Relaxed structures from a DFT study of TiHF adsorbed on N/Ti-terminated TiN(100)

They can include metastable forms and reference structures, such as a clean host or a free molecule. Learned potentials proposed many of the starting structures, and made any amorphous part.

A slab (FHN48Ti49), relaxed in rev-vdW-DF2 with the first 48 atoms held:
99
Lattice="10.7848 0 0 -4.148 9.9552 0 0 0 22.5" pbc="T T F"
N 0.01 0 6
Ti 2.084 0.415 6
N 4.158 0.83 6
Ti 6.232 1.244 6
N 8.306 1.659 6
Ti -0.405 2.074 6
N 1.669 2.489 6
Ti 3.743 2.904 6
N 5.817 3.318 6
Ti 7.891 3.733 6
N -0.82 4.148 6
Ti 1.254 4.563 6
N 3.328 4.978 6
Ti 5.402 5.392 6
N 7.476 5.807 6
Ti -1.234 6.222 6
N 0.84 6.637 6
Ti 2.914 7.052 6
N 4.988 7.466 6
Ti 7.062 7.881 6
N -1.649 8.296 6
Ti 0.425 8.711 6
N 2.499 9.126 6
Ti 4.573 9.54 6
Ti 0.01 0 8.115
N 2.084 0.415 8.115
Ti 4.158 0.83 8.115
N 6.232 1.244 8.115
Ti 8.306 1.659 8.115
N -0.405 2.074 8.115
Ti 1.669 2.489 8.115
N 3.743 2.904 8.115
Ti 5.817 3.318 8.115
N 7.891 3.733 8.115
Ti -0.82 4.148 8.115
N 1.254 4.563 8.115
Ti 3.328 4.978 8.115
N 5.402 5.392 8.115
Ti 7.476 5.807 8.115
N -1.234 6.222 8.115
Ti 0.84 6.637 8.115
N 2.914 7.052 8.115
Ti 4.988 7.466 8.115
N 7.062 7.881 8.115
Ti -1.649 8.296 8.115
N 0.425 8.711 8.115
Ti 2.499 9.126 8.115
N 4.573 9.54 8.115
N 0.011 0.001 10.247
N 4.156 0.83 10.247
Ti 6.222 1.241 10.219
N 8.309 1.662 10.24
Ti -0.377 2.063 10.233
N 1.669 2.486 10.244
Ti 3.724 2.888 10.231
N 5.816 3.319 10.239
Ti 7.896 3.732 10.21
N -0.819 4.148 10.242
Ti 1.257 4.54 10.226
N 3.328 4.978 10.24
Ti 5.403 5.393 10.211
N 7.476 5.807 10.239
Ti -1.236 6.24 10.225
N 0.84 6.636 10.242
Ti 2.91 7.054 10.211
N 4.988 7.466 10.239
Ti 7.075 7.896 10.225
Ti 0.404 8.724 10.227
N 2.497 9.124 10.24
Ti 4.581 9.544 10.218
Ti 2.084 0.418 10.309
N -1.648 8.295 10.255
Ti 8.296 1.673 12.231
Ti 5.823 3.337 12.229
Ti -0.839 4.156 12.232
Ti 3.343 4.986 12.232
Ti 7.463 5.801 12.23
Ti 0.857 6.63 12.23
Ti 4.981 7.449 12.23
Ti 2.51 9.112 12.231
Ti 4.251 0.849 12.294
Ti 1.651 2.578 12.346
Ti -1.631 8.209 12.332
Ti 6.555 9.932 12.295
N 2.083 0.42 12.352
N 6.244 1.25 12.393
N -0.432 2.085 12.363
N 3.766 2.926 12.363
N 7.889 3.735 12.378
N 1.254 4.581 12.388
N 5.403 5.393 12.382
N -1.233 6.205 12.38
N 2.915 7.051 12.379
N 7.044 7.864 12.36
N 0.446 8.703 12.36
N 4.56 9.536 12.393
Ti 2.083 0.41 14.205
H 1.717 2.249 14.286
F -1.694 8.515 14.522

A slab (FHN48Ti49), relaxed in rev-vdW-DF2 with the first 48 atoms held:
99
Lattice="10.7848 0 0 -4.148 9.9552 0 0 0 22.5" pbc="T T F"
N 0.01 0 6
Ti 2.084 0.415 6
N 4.158 0.83 6
Ti 6.232 1.244 6
N 8.306 1.659 6
Ti -0.405 2.074 6
N 1.669 2.489 6
Ti 3.743 2.904 6
N 5.817 3.318 6
Ti 7.891 3.733 6
N -0.82 4.148 6
Ti 1.254 4.563 6
N 3.328 4.978 6
Ti 5.402 5.392 6
N 7.476 5.807 6
Ti -1.234 6.222 6
N 0.84 6.637 6
Ti 2.914 7.052 6
N 4.988 7.466 6
Ti 7.062 7.881 6
N -1.649 8.296 6
Ti 0.425 8.711 6
N 2.499 9.126 6
Ti 4.573 9.54 6
Ti 0.01 0 8.115
N 2.084 0.415 8.115
Ti 4.158 0.83 8.115
N 6.232 1.244 8.115
Ti 8.306 1.659 8.115
N -0.405 2.074 8.115
Ti 1.669 2.489 8.115
N 3.743 2.904 8.115
Ti 5.817 3.318 8.115
N 7.891 3.733 8.115
Ti -0.82 4.148 8.115
N 1.254 4.563 8.115
Ti 3.328 4.978 8.115
N 5.402 5.392 8.115
Ti 7.476 5.807 8.115
N -1.234 6.222 8.115
Ti 0.84 6.637 8.115
N 2.914 7.052 8.115
Ti 4.988 7.466 8.115
N 7.062 7.881 8.115
Ti -1.649 8.296 8.115
N 0.425 8.711 8.115
Ti 2.499 9.126 8.115
N 4.573 9.54 8.115
N 0.015 0.007 10.209
Ti 2.098 0.416 10.2
N 4.171 0.83 10.237
Ti 6.252 1.226 10.225
Ti -0.409 2.088 10.2
N 1.674 2.497 10.23
Ti 3.748 2.897 10.203
N 5.821 3.312 10.238
Ti 7.893 3.735 10.223
N -0.824 4.16 10.237
Ti 1.247 4.565 10.203
N 3.323 4.97 10.231
Ti 5.403 5.406 10.215
Ti -1.26 6.234 10.225
N 0.832 6.638 10.238
Ti 2.926 7.058 10.215
N 4.985 7.463 10.213
Ti 0.426 8.714 10.223
N 8.312 1.653 10.26
N 7.468 5.813 10.263
Ti 7.026 7.896 10.317
N -1.657 8.3 10.26
N 2.508 9.12 10.263
Ti 4.599 9.514 10.317
Ti 0.116 0.158 12.205
Ti 4.169 0.846 12.231
Ti 1.697 2.531 12.221
Ti 5.808 3.307 12.227
Ti -0.809 4.165 12.231
Ti 3.3 4.936 12.219
Ti 0.832 6.624 12.227
Ti 8.301 1.701 12.258
Ti 7.484 5.765 12.263
Ti 4.883 7.308 12.272
Ti -1.61 8.307 12.258
Ti 2.456 9.116 12.263
N 2.12 0.45 12.366
N 6.254 1.232 12.396
N -0.386 2.121 12.366
N 3.752 2.899 12.377
N 7.892 3.735 12.39
N 1.247 4.569 12.377
N 5.389 5.335 12.353
N -1.254 6.238 12.396
N 2.865 7.017 12.353
N 0.426 8.713 12.39
N 6.995 7.945 12.55
N 4.656 9.504 12.551
Ti 5.865 8.789 14.124
H 4.879 7.303 14.195
F 6.409 9.617 15.657
